Relaxed structures from a DFT study of a vacancy of Si in SiC (F-43m); 3C polytype

They can include metastable forms, forms that only their symmetry keeps from distorting, and reference structures, such as a clean host or a free molecule. Many lattices were held, and may come from another functional. Learned potentials proposed many of the starting structures, and made any amorphous part.

A supercell with the defect (108 C and 107 Si atoms, charge +1, net moment 1 μB), relaxed in HSE06:
215
Lattice="0 13.0701 0 -13.0701 0 0 0 0 13.0701" pbc="T T T"
Si -8.715 0 0
Si -4.361 0 0
Si 0 0 0
Si -10.892 2.178 0
Si -6.539 2.176 -0.001
Si -2.178 2.177 0.001
Si -13.068 4.355 0.001
Si -8.715 4.355 -0.001
Si -4.357 4.355 0
Si -10.891 6.535 0
Si -6.537 6.535 0
Si -2.177 6.535 0
Si -8.715 8.715 0.001
Si -4.357 8.715 0
Si -10.891 10.892 0
Si -6.538 10.894 0.001
Si -2.178 10.893 -0.001
C -11.981 1.089 1.089
C -7.626 1.089 1.089
C -3.266 1.089 1.089
C -9.804 3.267 1.089
C -5.448 3.267 1.087
C -1.088 3.267 1.09
C -11.98 5.444 1.089
C -7.627 5.445 1.087
C -3.268 5.446 1.089
C -9.805 7.625 1.087
C -5.446 7.624 1.09
C -1.088 7.626 1.086
C -11.98 9.803 1.088
C -7.625 9.803 1.089
C -3.267 9.805 1.086
C -9.803 11.981 1.089
C -5.447 11.984 1.086
C -1.089 11.982 1.088
Si -10.892 0 2.178
Si -6.538 -0.001 2.176
Si -2.178 0.001 2.177
Si -8.716 2.176 2.176
Si -4.367 2.171 2.172
Si 0 2.179 2.179
Si -10.891 4.356 2.178
Si -6.543 4.352 2.171
Si -2.178 4.358 2.173
Si -13.062 6.543 2.17
Si -8.718 6.533 2.174
Si -4.357 6.536 2.174
Si -10.889 8.716 2.176
Si -6.536 8.716 2.177
Si -2.173 8.721 2.169
Si -13.067 10.895 2.175
Si -8.714 10.893 2.177
Si -4.356 10.9 2.17
C -9.804 1.089 3.267
C -5.448 1.087 3.267
C -1.088 1.09 3.267
C -11.981 3.268 3.267
C -7.626 3.266 3.266
C -3.261 3.262 3.262
C -9.804 5.445 3.267
C -5.45 5.444 3.261
C -1.081 5.441 3.259
C -11.978 7.626 3.266
C -7.631 7.626 3.26
C -3.264 7.631 3.258
C -9.802 9.803 3.267
C -5.445 9.816 3.254
C -1.087 9.806 3.264
C -11.98 11.982 3.266
C -7.626 11.981 3.267
C -3.267 11.984 3.265
Si -4.398 4.341 4.341
Si -6.543 6.52 4.35
Si -2.163 6.573 4.335
Si -13.06 8.722 4.348
Si -4.341 8.73 4.34
Si -2.173 10.901 4.349
Si -13.068 0.001 4.355
Si -8.715 -0.001 4.355
Si -4.357 -0.001 4.355
Si -10.891 2.178 4.356
Si -6.543 2.171 4.353
Si -2.179 2.173 4.358
Si -13.065 4.358 4.357
Si -8.716 4.354 4.354
Si -10.889 6.536 4.356
Si -8.714 8.714 4.355
Si -10.889 10.894 4.354
Si -6.536 10.893 4.354
C -3.124 5.306 5.306
C -5.546 7.743 5.327
C -11.98 1.089 5.444
C -7.627 1.087 5.446
C -3.268 1.09 5.446
C -9.804 3.267 5.446
C -5.451 3.261 5.445
C -1.082 3.26 5.441
C -11.981 5.446 5.446
C -7.625 5.443 5.444
C -9.801 7.624 5.446
C -1.082 7.629 5.441
C -11.978 9.804 5.444
C -7.631 9.81 5.444
C -3.264 9.812 5.439
C -9.805 11.983 5.445
C -5.446 11.98 5.445
C -1.088 11.984 5.444
Si -10.891 0 6.535
Si -6.537 0 6.535
Si -2.177 0 6.535
Si -13.063 2.171 6.543
Si -8.718 2.173 6.533
Si -4.357 2.174 6.536
Si -6.544 4.348 6.521
Si -10.889 4.356 6.536
Si -13.065 6.535 6.535
Si -8.712 6.535 6.535
Si -10.889 8.714 6.534
Si -6.543 8.72 6.55
Si -2.163 8.735 6.497
Si -13.062 10.9 6.526
Si -8.718 10.896 6.537
Si -4.357 10.896 6.534
Si -2.164 4.336 6.574
C -9.805 1.087 7.626
C -5.446 1.09 7.625
C -1.088 1.087 7.626
C -11.978 3.266 7.626
C -7.632 3.259 7.626
C -3.265 3.259 7.632
C -9.801 5.446 7.624
C -1.082 5.441 7.629
C -11.981 7.624 7.624
C -7.625 7.626 7.627
C -9.804 9.803 7.625
C -5.45 9.809 7.626
C -1.081 9.811 7.629
C -11.98 11.981 7.626
C -7.627 11.983 7.625
C -3.268 11.981 7.624
C -5.549 5.325 7.744
C -3.124 7.764 7.764
Si -13.068 -0.001 8.715
Si -8.715 0.001 8.715
Si -4.357 0 8.715
Si -10.889 2.176 8.716
Si -6.536 2.177 8.716
Si -2.173 2.169 8.722
Si -13.06 4.348 8.722
Si -4.342 4.339 8.731
Si -8.714 4.355 8.714
Si -10.889 6.534 8.714
Si -6.544 6.549 8.722
Si -2.164 6.496 8.734
Si -13.065 8.713 8.712
Si -8.716 8.716 8.716
Si -4.398 8.729 8.729
Si -10.891 10.892 8.714
Si -6.543 10.899 8.718
Si -2.178 10.897 8.711
C -11.98 1.088 9.803
C -7.626 1.089 9.803
C -3.267 1.086 9.805
C -9.802 3.266 9.803
C -5.446 3.254 9.816
C -1.087 3.264 9.806
C -11.978 5.444 9.804
C -7.632 5.444 9.811
C -3.265 5.438 9.811
C -9.804 7.624 9.803
C -5.451 7.625 9.809
C -1.082 7.629 9.809
C -11.981 9.803 9.802
C -7.626 9.804 9.804
C -3.261 9.808 9.808
C -9.804 11.981 9.803
C -5.448 11.983 9.803
C -1.088 11.98 9.803
Si -10.892 -0.001 10.892
Si -6.539 0.001 10.894
Si -2.178 -0.001 10.893
Si -13.067 2.175 10.895
Si -8.714 2.177 10.893
Si -4.356 2.17 10.9
Si -2.173 4.348 10.901
Si -10.889 4.354 10.894
Si -6.536 4.354 10.893
Si -13.062 6.527 10.899
Si -8.718 6.537 10.897
Si -4.357 6.534 10.896
Si -10.891 8.714 10.892
Si -6.543 8.717 10.899
Si -2.179 8.712 10.897
Si -8.716 10.893 10.893
Si -4.368 10.898 10.898
Si 0 10.891 10.891
C -9.803 1.089 11.981
C -5.448 1.086 11.984
C -1.089 1.088 11.982
C -11.98 3.267 11.982
C -7.626 3.267 11.981
C -3.267 3.265 11.984
C -9.805 5.444 11.983
C -5.446 5.445 11.98
C -1.088 5.443 11.983
C -11.98 7.625 11.98
C -7.627 7.624 11.983
C -3.268 7.624 11.98
C -9.804 9.803 11.981
C -5.448 9.803 11.982
C -1.088 9.803 11.98
C -11.981 11.98 11.98
C -7.626 11.981 11.981
C -3.266 11.981 11.981
Si -13.068 8.714 13.069
